Relaxed structures from a DFT study of P on S's site in free-standing monolayer SnS (puckered)

They can include metastable forms and reference structures, such as a clean host or a free molecule. Learned potentials proposed many of the starting structures, and made any amorphous part.

A slab (PS49Sn50, charge +1), relaxed in HSE06:
100
Lattice="19.8228 0 0 0 22.1929 0 0 0 19" pbc="T T F"
S 17.768 20.45 7.795
Sn 15.71 0.079 7.876
Sn 0.071 17.612 7.976
Sn 4.024 0.021 8.11
Sn 0.035 0.068 8.122
Sn 11.869 4.468 8.145
Sn 15.886 17.764 8.13
Sn 7.918 22.136 8.119
Sn 11.802 22.165 8.05
Sn 3.958 4.416 8.211
Sn 15.87 4.441 8.151
Sn 19.766 4.42 8.178
Sn 7.944 4.476 8.183
Sn 19.818 8.841 8.236
Sn 11.89 8.884 8.243
Sn 15.85 8.854 8.217
Sn 0.008 13.226 8.204
Sn 15.859 13.238 8.226
Sn 3.979 13.276 8.25
Sn 4.013 17.704 8.154
Sn 7.959 17.667 8.173
Sn 11.924 17.736 8.202
Sn 3.946 8.846 8.273
Sn 7.888 8.821 8.309
Sn 7.935 13.304 8.282
Sn 11.886 13.256 8.288
S 2.056 20.494 8.424
S 13.827 20.471 8.406
S 1.915 2.628 8.528
S 9.901 2.719 8.537
S 13.854 2.711 8.456
S 17.826 2.663 8.534
S 1.996 15.95 8.545
S 17.843 16.016 8.513
S 5.943 20.429 8.545
S 9.889 20.397 8.514
S 5.97 2.74 8.56
S 1.993 7.101 8.63
S 9.898 7.135 8.637
S 13.858 7.131 8.596
S 17.833 7.113 8.603
S 1.99 11.524 8.64
S 17.843 11.507 8.625
S 5.972 15.932 8.577
S 9.961 15.977 8.625
S 5.878 7.022 8.659
S 9.906 11.525 8.685
S 13.872 11.521 8.656
S 5.962 11.565 8.688
S 13.961 16.062 8.687
Sn 18.038 20.1 10.184
S 15.783 0.371 10.44
S 19.799 18.363 10.476
S 7.959 0.45 10.639
S 11.886 0.447 10.582
S 3.995 0.564 10.659
S 7.945 4.898 10.741
S 11.908 4.862 10.687
S 15.831 4.877 10.68
S 19.79 4.885 10.71
S 15.894 13.761 10.744
S 19.811 13.777 10.716
S 3.969 18.19 10.65
S 7.938 18.192 10.689
S 11.956 18.306 10.695
S 16.118 18.633 10.658
S 3.836 4.705 10.79
S 0.005 9.291 10.768
S 3.963 9.331 10.797
S 7.883 9.263 10.839
S 11.889 9.315 10.785
S 15.86 9.302 10.754
S 3.943 13.807 10.771
S 7.954 13.817 10.797
S 11.933 13.786 10.81
P 19.418 22.083 10.765
Sn 17.762 1.98 11.047
Sn 9.92 2.191 11.048
Sn 13.868 2.181 10.959
Sn 2.19 2.429 11.033
Sn 1.98 20.128 10.959
Sn 13.864 20.209 10.972
Sn 6.048 2.204 11.08
Sn 1.9 6.606 11.144
Sn 13.882 6.606 11.113
Sn 17.794 6.603 11.125
Sn 1.984 15.522 11.085
Sn 17.866 15.515 11.055
Sn 5.947 15.567 11.123
Sn 5.936 19.896 11.068
Sn 9.914 19.957 11.058
Sn 5.956 6.564 11.159
Sn 9.961 6.613 11.153
Sn 9.896 11.019 11.201
Sn 13.886 11.033 11.18
Sn 17.84 11.03 11.155
Sn 1.97 11.05 11.168
Sn 5.932 11.06 11.205
Sn 9.927 15.549 11.158
Sn 13.908 15.474 11.183

A slab (PS49Sn50, charge +1), relaxed in HSE06:
100
Lattice="19.8228 0 0 0 22.1929 0 0 0 19" pbc="T T F"
S 2.051 20.485 7.801
Sn 4.109 0.113 7.886
Sn 19.751 17.65 7.986
Sn 8.014 0.006 8.06
Sn 15.795 0.054 8.113
Sn 19.782 0.106 8.122
Sn 3.93 17.801 8.139
Sn 11.9 22.168 8.126
Sn 15.864 4.444 8.214
Sn 0.056 4.451 8.181
Sn 3.949 4.472 8.162
Sn 7.95 4.499 8.155
Sn 11.876 4.507 8.189
Sn 0.004 8.872 8.239
Sn 3.97 8.884 8.22
Sn 7.928 8.912 8.243
Sn 3.96 13.271 8.226
Sn 15.842 13.308 8.246
Sn 19.813 13.261 8.204
Sn 11.859 17.701 8.171
Sn 15.807 17.743 8.156
Sn 7.894 17.771 8.205
Sn 11.93 8.85 8.307
Sn 15.876 8.877 8.27
Sn 7.933 13.286 8.283
Sn 11.884 13.334 8.275
S 5.99 20.505 8.418
S 17.764 20.529 8.426
S 1.992 2.694 8.544
S 5.964 2.742 8.468
S 17.908 2.657 8.528
S 9.919 2.752 8.546
S 17.824 15.988 8.548
S 1.974 16.051 8.522
S 9.928 20.429 8.52
S 13.874 20.46 8.548
S 13.85 2.771 8.566
S 1.988 7.146 8.61
S 17.828 7.133 8.633
S 5.961 7.16 8.602
S 9.921 7.165 8.64
S 1.977 11.54 8.626
S 17.831 11.559 8.639
S 9.857 16.011 8.62
S 13.848 15.969 8.573
S 13.944 7.054 8.659
S 5.947 11.554 8.653
S 9.915 11.554 8.677
S 13.859 11.597 8.682
S 5.856 16.097 8.689
Sn 1.779 20.145 10.191
S 4.028 0.401 10.451
S 0.023 18.404 10.488
S 7.936 0.48 10.593
S 11.861 0.481 10.646
S 15.825 0.592 10.662
S 0.031 4.917 10.715
S 3.988 4.91 10.691
S 7.912 4.894 10.697
S 11.877 4.934 10.745
S 0.007 13.81 10.717
S 3.925 13.794 10.744
S 11.879 18.221 10.689
S 15.851 18.224 10.652
S 7.863 18.335 10.699
S 3.694 18.672 10.667
S 15.987 4.732 10.794
S 3.961 9.337 10.756
S 7.931 9.349 10.782
S 11.939 9.294 10.836
S 19.814 9.327 10.77
S 15.858 9.365 10.794
S 7.888 13.816 10.805
S 11.866 13.848 10.789
S 15.875 13.841 10.767
P 0.393 22.129 10.769
Sn 5.95 2.209 10.97
Sn 17.637 2.452 11.032
Sn 5.954 20.235 10.983
Sn 17.843 20.166 10.963
Sn 2.057 2.019 11.056
Sn 9.902 2.222 11.056
Sn 13.776 2.234 11.085
Sn 2.024 6.637 11.132
Sn 5.938 6.639 11.119
Sn 17.918 6.636 11.147
Sn 1.953 15.546 11.062
Sn 13.872 15.6 11.118
Sn 17.834 15.557 11.087
Sn 13.883 19.925 11.07
Sn 9.905 19.986 11.064
Sn 9.86 6.646 11.156
Sn 13.866 6.598 11.159
Sn 1.98 11.066 11.156
Sn 5.934 11.068 11.178
Sn 9.925 11.052 11.194
Sn 13.889 11.093 11.199
Sn 17.85 11.085 11.167
Sn 5.915 15.504 11.183
Sn 9.894 15.579 11.153

A slab (PS49Sn50, charge +1), relaxed in HSE06:
100
Lattice="19.8228 0 0 0 22.1929 0 0 0 19" pbc="T T F"
Sn 0.001 21.889 7.657
Sn 0.012 17.596 7.948
Sn 15.862 22.161 7.929
Sn 11.918 4.421 8.038
Sn 15.769 4.559 7.997
Sn 15.845 13.276 8.048
Sn 3.982 17.678 8.013
Sn 7.931 17.699 8.031
Sn 11.894 17.712 8.02
Sn 15.85 17.671 8.007
Sn 7.945 22.182 8.018
Sn 11.901 22.175 7.993
Sn 3.973 0.02 8.056
Sn 8.036 4.474 8.088
Sn 3.909 8.881 8.137
Sn 7.968 8.866 8.126
Sn 11.901 8.914 8.069
Sn 15.851 8.878 8.07
Sn 19.792 8.891 8.104
Sn 11.851 13.241 8.072
Sn 0.003 13.251 8.061
Sn 3.965 13.265 8.081
Sn 7.894 13.281 8.079
Sn 19.768 4.478 8.161
Sn 4.168 4.754 8.221
S 17.829 20.308 8.234
S 17.753 2.873 8.33
S 2.046 20.362 8.25
S 13.9 20.437 8.35
S 9.95 2.68 8.441
S 13.886 2.689 8.376
S 2.015 15.922 8.416
S 17.83 15.923 8.397
S 9.917 15.981 8.436
S 13.856 15.957 8.442
S 9.903 20.445 8.391
S 5.933 20.473 8.412
S 5.975 2.848 8.464
S 5.808 6.945 8.48
S 17.836 7.119 8.475
S 1.954 7.179 8.549
S 9.918 7.162 8.486
S 13.847 7.186 8.476
S 1.991 11.515 8.489
S 5.949 11.536 8.506
S 9.834 11.476 8.459
S 13.853 11.542 8.461
S 17.829 11.55 8.476
S 5.955 15.957 8.457
S 1.403 2.264 8.876
P 0.2 0.868 10.024
S 15.95 0.453 10.435
S 11.943 0.437 10.523
S 7.955 0.491 10.542
S 15.797 4.949 10.544
S 0.018 18.157 10.454
S 3.937 18.239 10.536
S 7.933 18.215 10.542
S 15.908 18.234 10.533
S 11.921 18.256 10.531
S 4.073 0.455 10.609
S 7.969 4.923 10.629
S 11.905 4.896 10.568
S 7.863 9.241 10.635
S 15.845 9.35 10.595
S 11.873 9.368 10.604
S 19.793 9.352 10.632
S 11.852 13.725 10.592
S 0.003 13.758 10.581
S 3.969 13.752 10.605
S 7.933 13.784 10.602
S 15.84 13.767 10.574
S 3.89 4.883 10.739
S 19.764 4.942 10.681
S 3.969 9.331 10.66
Sn 17.864 2.312 10.836
Sn 1.948 19.949 10.783
Sn 17.884 19.929 10.761
Sn 13.957 2.168 10.89
Sn 17.839 15.495 10.939
Sn 5.954 19.949 10.939
Sn 9.923 19.96 10.92
Sn 13.905 19.997 10.889
Sn 9.986 2.182 10.96
Sn 6.053 2.254 10.969
Sn 9.96 6.645 11.018
Sn 13.85 6.66 11.001
Sn 17.77 6.675 11.015
Sn 9.871 11.037 10.994
Sn 1.964 11.078 11.021
Sn 5.933 11.068 11.03
Sn 13.868 11.088 10.996
Sn 17.813 11.09 11.01
Sn 1.985 15.497 10.956
Sn 5.945 15.502 10.985
Sn 9.902 15.52 10.966
Sn 13.843 15.471 10.962
Sn 5.959 6.617 11.054
Sn 1.914 6.687 11.075
Sn 2.178 2.042 11.343

A slab (PS49Sn50, net moment 1 μB), relaxed in HSE06:
100
Lattice="19.8228 0 0 0 22.1929 0 0 0 19" pbc="T T F"
Sn 15.641 0.076 7.931
Sn 19.648 0.121 7.898
Sn 0.191 4.28 7.968
Sn 11.808 0.002 8.061
S 18.178 2.306 8.123
Sn 4.056 4.391 8.067
Sn 7.879 4.445 8.099
Sn 11.732 4.593 8.095
Sn 15.743 4.562 8.051
Sn 15.974 8.683 8.129
Sn 0.05 8.823 8.14
Sn 3.926 8.914 8.145
Sn 11.92 17.661 8.142
Sn 15.801 17.733 8.086
Sn 19.68 17.885 8.13
Sn 4.039 21.976 8.127
Sn 7.946 22.114 8.13
Sn 11.79 9 8.18
Sn 7.798 9.062 8.164
Sn 12.007 13.124 8.184
Sn 15.906 13.249 8.168
Sn 19.781 13.333 8.167
Sn 7.804 13.439 8.217
Sn 3.806 13.476 8.207
Sn 8.022 17.555 8.175
Sn 3.826 17.905 8.225
S 17.648 20.624 8.271
S 2.15 2.62 8.423
S 13.714 2.899 8.412
S 13.78 20.479 8.442
S 5.988 2.645 8.485
S 9.859 2.757 8.491
S 14.239 6.716 8.496
S 17.972 7.018 8.487
S 2.019 7.096 8.482
S 5.917 7.239 8.53
S 9.755 7.347 8.526
S 17.881 11.536 8.54
S 13.897 15.951 8.526
S 17.789 16.061 8.539
S 6.048 20.326 8.549
S 9.927 20.401 8.501
S 10.277 11.157 8.575
S 14.001 11.461 8.568
S 1.932 11.637 8.586
S 5.771 11.776 8.582
S 6.281 15.598 8.575
S 10.012 15.885 8.579
S 1.822 16.212 8.571
S 2.289 20.05 8.59
P 0.229 0.176 10.455
S 15.746 0.643 10.453
S 0.12 4.708 10.512
S 4.046 0.372 10.624
S 7.959 0.447 10.643
S 11.867 0.553 10.567
Sn 17.868 2.141 10.618
S 16.287 4.369 10.561
S 4.026 4.89 10.591
S 7.881 4.964 10.614
S 11.75 5.085 10.628
S 15.821 18.346 10.575
S 19.611 18.462 10.644
S 12.271 8.9 10.702
S 15.996 9.217 10.652
S 0.034 9.292 10.667
S 3.901 9.381 10.671
S 7.773 9.552 10.699
S 8.279 13.37 10.738
S 12.024 13.692 10.702
S 15.894 13.758 10.686
S 19.758 13.858 10.681
S 3.786 14.007 10.732
S 4.299 17.836 10.739
S 8.048 18.145 10.685
S 11.933 18.205 10.652
Sn 17.717 20.241 10.825
Sn 13.782 2.371 10.926
Sn 2.04 2.059 10.958
Sn 5.959 2.152 11.012
Sn 9.876 2.234 11.008
Sn 17.954 6.355 10.981
Sn 2.018 6.529 10.985
Sn 5.912 6.675 11.035
Sn 13.784 6.738 11.015
Sn 9.77 6.773 11.036
Sn 9.964 19.93 11.028
Sn 13.838 20.005 10.977
Sn 14.005 10.869 11.078
Sn 17.894 11.009 11.056
Sn 1.927 11.078 11.091
Sn 5.785 11.215 11.095
Sn 9.795 11.213 11.092
Sn 10.019 15.339 11.098
Sn 13.931 15.485 11.053
Sn 17.784 15.564 11.062
Sn 1.811 15.688 11.093
Sn 5.81 15.678 11.097
Sn 6.043 19.803 11.075
Sn 1.736 20.176 11.102

A slab (PS49Sn50, charge +1), relaxed in HSE06:
100
Lattice="19.8228 0 0 0 22.1929 0 0 0 19" pbc="T T F"
Sn 19.484 0.174 7.643
Sn 15.589 0.146 7.963
Sn 0.136 4.308 8.003
Sn 15.676 4.603 8.05
Sn 15.826 17.804 8.042
Sn 11.777 0.018 8.069
Sn 4.037 4.436 8.104
Sn 7.887 4.475 8.105
Sn 11.698 4.616 8.09
Sn 15.926 8.728 8.052
Sn 0.028 8.828 8.087
Sn 3.908 8.896 8.109
Sn 7.752 9.046 8.131
Sn 11.705 9.093 8.114
Sn 11.977 13.249 8.107
Sn 15.89 13.284 8.068
Sn 19.779 13.318 8.097
Sn 11.911 17.735 8.121
Sn 19.8 17.835 8.119
Sn 4.14 0.051 8.239
Sn 3.819 13.423 8.168
Sn 7.828 13.39 8.19
Sn 8.016 17.716 8.169
S 17.601 20.633 8.194
Sn 7.935 22.164 8.192
S 18.151 2.329 8.285
Sn 4.065 17.63 8.266
S 2.131 2.639 8.389
S 13.671 2.92 8.429
S 17.916 7.059 8.441
S 13.763 20.504 8.441
S 9.843 2.767 8.529
S 14.173 6.772 8.456
S 2.003 7.101 8.476
S 5.892 7.22 8.546
S 9.744 7.384 8.503
S 10.145 11.325 8.478
S 13.938 11.546 8.479
S 17.854 11.551 8.465
S 6.095 15.815 8.525
S 9.942 15.977 8.544
S 13.903 16.025 8.486
S 17.845 16.112 8.469
S 9.89 20.411 8.534
S 5.993 2.692 8.557
S 1.929 11.622 8.551
S 5.817 11.75 8.56
S 1.934 16.108 8.568
S 5.987 20.393 8.61
S 2.107 20.57 8.884
P 0.761 21.875 9.985
S 15.683 0.673 10.491
S 0.077 4.815 10.532
S 15.886 18.414 10.543
S 11.833 0.536 10.583
S 16.209 4.459 10.58
S 3.984 4.888 10.637
S 7.884 5.016 10.619
S 11.729 5.154 10.617
S 12.176 9.049 10.632
S 15.927 9.289 10.571
S 19.814 9.304 10.618
S 3.89 9.395 10.637
S 11.982 13.776 10.633
S 15.882 13.793 10.587
S 19.744 13.835 10.621
S 11.933 18.226 10.645
S 7.952 0.481 10.71
S 7.789 9.571 10.668
S 8.171 13.513 10.702
S 3.84 13.94 10.713
S 8.004 18.185 10.699
S 19.658 18.338 10.653
Sn 17.816 20.262 10.735
S 4.134 0.518 10.753
Sn 17.723 2.331 10.805
S 4.214 17.902 10.793
Sn 1.966 1.916 10.875
Sn 13.721 2.371 10.949
Sn 17.921 6.471 10.956
Sn 1.992 6.583 11
Sn 9.758 6.839 11.033
Sn 13.709 6.858 10.977
Sn 13.968 10.981 11
Sn 17.854 11.045 10.992
Sn 9.752 11.291 11.021
Sn 13.928 15.531 11.006
Sn 17.787 15.571 11.003
Sn 13.859 20.039 10.978
Sn 6.033 2.3 11.111
Sn 9.879 2.251 11.05
Sn 5.882 6.681 11.062
Sn 1.899 11.068 11.065
Sn 5.777 11.204 11.09
Sn 9.995 15.443 11.063
Sn 1.834 15.576 11.096
Sn 5.808 15.664 11.094
Sn 6.027 19.864 11.123
Sn 9.967 19.952 11.067
Sn 1.83 19.811 11.357

A slab (PS49Sn50, charge +2, net moment 1 μB), relaxed in r2SCAN+rVV10:
100
Lattice="19.7938 0 0 0 21.7673 0 0 0 19" pbc="T T F"
Sn 19.368 0.418 7.575
Sn 15.57 0.128 7.973
Sn 0.107 4.439 8.128
Sn 15.645 4.516 8.133
Sn 15.856 17.45 8.103
S 17.666 20.239 8.116
Sn 11.758 21.759 8.137
Sn 7.872 4.359 8.233
Sn 11.722 4.448 8.19
Sn 0.027 8.716 8.199
Sn 3.964 8.73 8.234
Sn 11.845 8.689 8.238
Sn 15.875 8.712 8.17
Sn 0.005 13.016 8.188
Sn 3.953 13.04 8.246
Sn 15.846 13.033 8.166
Sn 11.913 13.072 8.225
Sn 0.057 17.359 8.172
Sn 7.928 17.421 8.244
Sn 11.882 17.421 8.19
Sn 7.9 -0.001 8.28
Sn 3.983 4.4 8.284
Sn 7.856 8.753 8.255
Sn 7.965 13.007 8.268
Sn 3.98 17.35 8.314
Sn 4.05 0.187 8.385
S 17.949 2.54 8.351
S 13.778 20.063 8.528
S 2.026 2.639 8.615
S 13.726 2.755 8.566
S 13.97 6.822 8.614
S 17.818 6.966 8.59
S 13.85 11.318 8.63
S 17.817 11.283 8.62
S 13.908 15.72 8.615
S 17.848 15.705 8.572
S 5.906 2.587 8.721
S 9.837 2.655 8.681
S 2.009 6.973 8.664
S 5.923 6.993 8.72
S 9.839 7.022 8.68
S 10 11.233 8.67
S 1.977 11.298 8.683
S 5.952 11.333 8.717
S 1.989 15.624 8.678
S 5.935 15.639 8.678
S 9.89 15.697 8.672
S 9.853 19.995 8.663
S 5.895 20.08 8.746
S 1.836 20.372 8.988
P 0.515 21.718 9.978
S 15.759 0.576 10.527
S 16.001 18.092 10.608
Sn 17.974 19.918 10.632
S 11.833 0.451 10.669
S 16.039 4.519 10.69
S 0.005 4.817 10.669
S 11.813 4.892 10.746
S 15.84 9.143 10.708
S 19.777 9.108 10.743
S 15.855 13.494 10.695
S 19.757 13.477 10.727
S 11.939 17.874 10.726
S 19.743 17.929 10.693
S 7.913 0.446 10.82
S 3.942 4.774 10.827
S 7.874 4.807 10.767
S 12.005 8.987 10.788
S 3.949 9.151 10.781
S 7.922 9.187 10.805
S 7.991 13.448 10.8
S 3.948 13.477 10.796
S 11.929 13.555 10.76
S 3.967 17.795 10.849
S 7.912 17.852 10.787
S 3.998 0.524 10.923
Sn 17.648 2.396 10.885
Sn 1.899 2.036 11.135
Sn 13.743 2.237 11.098
Sn 17.844 6.51 11.125
Sn 13.906 15.273 11.148
Sn 17.808 15.253 11.127
Sn 13.908 19.673 11.082
Sn 9.878 2.171 11.219
Sn 1.972 6.539 11.207
Sn 9.801 6.569 11.231
Sn 13.72 6.65 11.154
Sn 9.924 10.847 11.204
Sn 1.953 10.851 11.222
Sn 13.916 10.883 11.166
Sn 17.822 10.876 11.169
Sn 1.951 15.163 11.217
Sn 5.969 15.177 11.225
Sn 9.941 15.263 11.209
Sn 9.938 19.573 11.207
Sn 5.988 2.256 11.297
Sn 5.895 6.532 11.258
Sn 5.909 10.898 11.26
Sn 5.974 19.585 11.271
Sn 2 19.416 11.425

A slab (PS49Sn50, charge +2, net moment 1 μB), relaxed in rev-vdW-DF2:
100
Lattice="20.2639 0 0 0 21.2164 0 0 0 19" pbc="T T F"
Sn 19.862 0.345 7.58
Sn 16.007 0.115 7.976
Sn 12.069 0.055 8.114
Sn 12.053 4.35 8.148
Sn 0.085 4.396 8.101
Sn 16.05 4.425 8.092
Sn 0.013 8.563 8.149
Sn 16.247 8.558 8.128
Sn 16.217 12.77 8.112
Sn 12.148 17.028 8.133
Sn 16.214 17.05 8.073
Sn 8.086 0.057 8.235
Sn 4.057 4.343 8.233
Sn 8.077 4.309 8.208
Sn 4.056 8.562 8.18
Sn 8.056 8.567 8.212
Sn 12.105 8.56 8.191
Sn 0.009 12.767 8.154
Sn 4.046 12.77 8.198
Sn 8.13 12.757 8.207
Sn 12.196 12.809 8.167
Sn 0.042 17 8.181
Sn 8.123 17.053 8.195
S 18.134 19.579 8.156
Sn 4.128 0.199 8.336
S 18.341 2.449 8.283
Sn 4.085 16.982 8.297
S 2.076 2.523 8.501
S 14.096 2.577 8.477
S 14.275 6.643 8.519
S 18.244 6.742 8.493
S 14.176 10.986 8.513
S 18.245 10.967 8.523
S 14.207 15.242 8.496
S 18.279 15.265 8.498
S 14.126 19.484 8.46
S 6.039 2.465 8.614
S 10.086 2.522 8.58
S 2.053 6.75 8.565
S 6.07 6.754 8.614
S 10.083 6.767 8.571
S 10.209 10.922 8.554
S 2.026 10.97 8.582
S 6.093 10.996 8.606
S 2.044 15.2 8.6
S 6.064 15.216 8.574
S 10.113 15.243 8.563
S 10.101 19.449 8.567
S 6.051 19.506 8.654
S 1.836 19.801 8.922
P 0.521 21.125 10.025
S 16.153 0.46 10.56
S 16.328 17.488 10.638
S 12.126 0.38 10.686
S 16.394 4.4 10.686
S 12.125 4.681 10.734
S 20.261 4.651 10.676
S 20.246 8.842 10.73
S 16.21 8.873 10.7
S 12.201 13.145 10.746
S 16.219 13.108 10.683
S 20.234 13.095 10.732
S 12.201 17.356 10.714
Sn 18.361 19.38 10.728
S 8.107 0.38 10.813
Sn 18.096 2.323 10.849
S 4.036 4.601 10.816
S 8.073 4.625 10.777
S 12.255 8.761 10.773
S 4.044 8.866 10.764
S 8.116 8.894 10.795
S 4.05 13.088 10.786
S 8.166 13.067 10.782
S 8.106 17.344 10.779
S 20.23 17.367 10.761
S 4.077 0.435 10.909
S 4.078 17.29 10.873
Sn 14.23 19.188 11.048
Sn 1.984 2.057 11.068
Sn 14.105 2.215 11.055
Sn 18.277 6.422 11.076
Sn 14.06 6.527 11.093
Sn 10.113 10.676 11.134
Sn 14.24 10.687 11.098
Sn 18.235 10.668 11.11
Sn 10.176 14.931 11.14
Sn 14.214 14.945 11.07
Sn 18.226 14.928 11.091
Sn 10.172 19.142 11.149
Sn 6.105 2.231 11.227
Sn 10.116 2.174 11.164
Sn 2.013 6.426 11.152
Sn 6.032 6.418 11.194
Sn 10.066 6.44 11.161
Sn 2.005 10.636 11.159
Sn 6.052 10.665 11.188
Sn 2.007 14.832 11.174
Sn 6.098 14.869 11.164
Sn 6.135 19.147 11.222
Sn 2.037 18.961 11.42

A slab (PS49Sn50, charge +1), relaxed in rev-vdW-DF2:
100
Lattice="20.2639 0 0 0 21.2164 0 0 0 19" pbc="T T F"
Sn 19.921 0.243 7.62
Sn 16.042 0.064 7.95
Sn 12.09 0.026 8.043
Sn 0.104 4.314 7.975
Sn 4.076 4.292 8.05
Sn 12.05 4.324 8.022
Sn 16.053 4.394 8.008
Sn 0.02 8.529 8.028
Sn 4.063 8.522 8.045
Sn 16.257 8.523 8.009
Sn 8.059 8.555 8.044
Sn 12.227 12.801 8.046
Sn 16.239 12.773 8.025
Sn 16.222 17.03 8.029
Sn 8.084 0.028 8.128
Sn 8.075 4.266 8.051
Sn 12.088 8.578 8.066
Sn 8.138 12.732 8.09
Sn 0.015 12.764 8.066
Sn 4.04 12.761 8.087
Sn 0.048 17.03 8.139
Sn 8.142 17.032 8.105
Sn 12.162 16.998 8.054
Sn 4.108 0.121 8.18
S 18.382 2.351 8.206
Sn 4.115 16.959 8.241
S 18.131 19.525 8.221
S 2.092 2.497 8.374
S 14.093 2.565 8.385
S 14.324 6.582 8.398
S 2.054 6.713 8.422
S 18.252 6.733 8.378
S 10.1 6.79 8.439
S 10.249 10.875 8.414
S 14.21 10.997 8.41
S 18.261 10.959 8.418
S 14.198 15.199 8.413
S 18.304 15.259 8.441
S 14.137 19.444 8.409
S 6.088 2.45 8.502
S 10.098 2.485 8.463
S 6.091 6.749 8.466
S 2.034 10.962 8.468
S 6.081 10.992 8.47
S 2.047 15.211 8.532
S 6.108 15.171 8.468
S 10.12 15.217 8.465
S 10.117 19.426 8.478
S 6.063 19.457 8.561
S 1.915 19.692 8.877
P 0.564 20.987 10.053
S 16.13 0.454 10.516
S 0.01 4.615 10.544
S 12.132 0.368 10.606
S 16.431 4.356 10.594
S 4.074 4.593 10.626
S 8.098 4.625 10.612
S 12.111 4.686 10.598
S 12.299 8.733 10.64
S 0.001 8.818 10.606
S 4.051 8.835 10.621
S 8.112 8.895 10.624
S 16.223 8.854 10.578
S 12.197 13.109 10.62
S 16.24 13.095 10.593
S 20.252 13.07 10.642
S 12.193 17.316 10.629
S 16.274 17.391 10.581
S 4.112 0.408 10.75
S 8.118 0.358 10.7
S 8.203 12.996 10.655
S 4.061 13.075 10.674
S 8.13 17.325 10.685
S 20.249 17.338 10.729
Sn 18.116 2.27 10.763
S 4.159 17.207 10.807
Sn 18.408 19.346 10.807
Sn 1.967 1.957 10.93
Sn 10.116 2.158 11.041
Sn 14.105 2.207 10.963
Sn 2.04 6.368 11
Sn 6.048 6.397 11.037
Sn 10.063 6.44 11.019
Sn 18.299 6.379 10.951
Sn 14.06 6.518 10.963
Sn 2.014 10.602 11.034
Sn 6.055 10.636 11.046
Sn 18.249 10.635 10.995
Sn 10.105 10.682 10.989
Sn 14.254 10.664 10.985
Sn 10.195 14.88 11.036
Sn 14.232 14.927 10.989
Sn 18.23 14.903 11.02
Sn 14.243 19.115 10.989
Sn 6.099 2.209 11.1
Sn 2.018 14.803 11.092
Sn 6.1 14.849 11.055
Sn 6.152 19.111 11.124
Sn 10.179 19.121 11.054
Sn 2.053 18.908 11.38

A slab (PS49Sn50, net moment 1 μB), relaxed in rev-vdW-DF2:
100
Lattice="20.2639 0 0 0 21.2164 0 0 0 19" pbc="T T F"
Sn 0.001 0.018 7.909
Sn 4.071 0.075 8.002
Sn 8.108 0.06 8.042
Sn 12.154 0.06 8.04
Sn 16.189 0.077 7.999
Sn 0 12.759 8.046
Sn 4.056 12.762 8.05
Sn 16.208 12.762 8.049
Sn 0 16.983 7.962
Sn 4.057 17.02 8.008
Sn 8.106 17.016 8.018
Sn 12.157 17.017 8.018
Sn 16.207 17.021 8.008
Sn -0.001 4.266 8.116
Sn 4.013 4.278 8.11
Sn 8.096 4.299 8.09
Sn 12.166 4.299 8.09
Sn 16.248 4.281 8.105
Sn 0 8.513 8.09
Sn 4.047 8.522 8.083
Sn 8.105 8.529 8.081
Sn 12.158 8.53 8.08
Sn 16.215 8.523 8.082
Sn 8.104 12.784 8.061
Sn 12.159 12.783 8.062
S 2.035 19.454 8.249
S 18.229 19.456 8.238
S 6.059 2.491 8.446
S 10.131 2.506 8.44
S 14.204 2.491 8.444
S 2.029 10.968 8.437
S 6.084 10.971 8.439
S 10.132 10.99 8.438
S 14.179 10.97 8.438
S 18.235 10.968 8.436
S 2.027 15.213 8.381
S 6.082 15.217 8.397
S 10.132 15.217 8.405
S 14.182 15.219 8.396
S 18.237 15.213 8.38
S 6.079 19.476 8.385
S 10.131 19.477 8.405
S 14.184 19.477 8.382
S 2.013 2.482 8.518
S 18.247 2.485 8.513
S 2.026 6.723 8.48
S 6.086 6.737 8.455
S 10.131 6.714 8.456
S 14.176 6.738 8.454
S 18.238 6.723 8.479
P 20.262 0.286 10.515
S -0.002 17.372 10.528
S 4.04 0.314 10.589
S 16.224 0.313 10.586
S 8.101 0.37 10.613
S 12.163 0.37 10.612
S 4.056 8.864 10.648
S 8.115 8.868 10.647
S 12.147 8.868 10.646
S 16.208 8.864 10.647
S 0 13.112 10.606
S 4.048 13.117 10.612
S 8.099 13.122 10.626
S 12.166 13.122 10.627
S 16.215 13.116 10.611
S 8.102 17.344 10.583
S 12.163 17.344 10.583
S 4.023 17.364 10.573
S 16.245 17.369 10.573
S -0.001 4.595 10.678
S 4.066 4.622 10.665
S 8.094 4.596 10.661
S 12.169 4.596 10.661
S 16.196 4.624 10.661
S 0 8.864 10.653
Sn 1.938 19.251 10.803
Sn 18.33 19.255 10.791
Sn 6.063 2.147 11.008
Sn 14.201 2.147 11.006
Sn 10.131 2.162 11.006
Sn 6.067 6.411 11.028
Sn 10.132 6.394 11.023
Sn 14.196 6.412 11.028
Sn 2.025 10.662 11.01
Sn 6.083 10.66 11.01
Sn 10.131 10.672 11.008
Sn 14.18 10.66 11.01
Sn 18.238 10.662 11.009
Sn 2.03 14.919 10.959
Sn 6.07 14.93 10.971
Sn 10.132 14.921 10.981
Sn 14.194 14.929 10.97
Sn 18.234 14.921 10.958
Sn 6.048 19.137 10.956
Sn 10.133 19.137 10.969
Sn 14.217 19.139 10.954
Sn 1.984 2.048 11.091
Sn 18.279 2.051 11.086
Sn 2.023 6.386 11.052
Sn 18.238 6.386 11.051
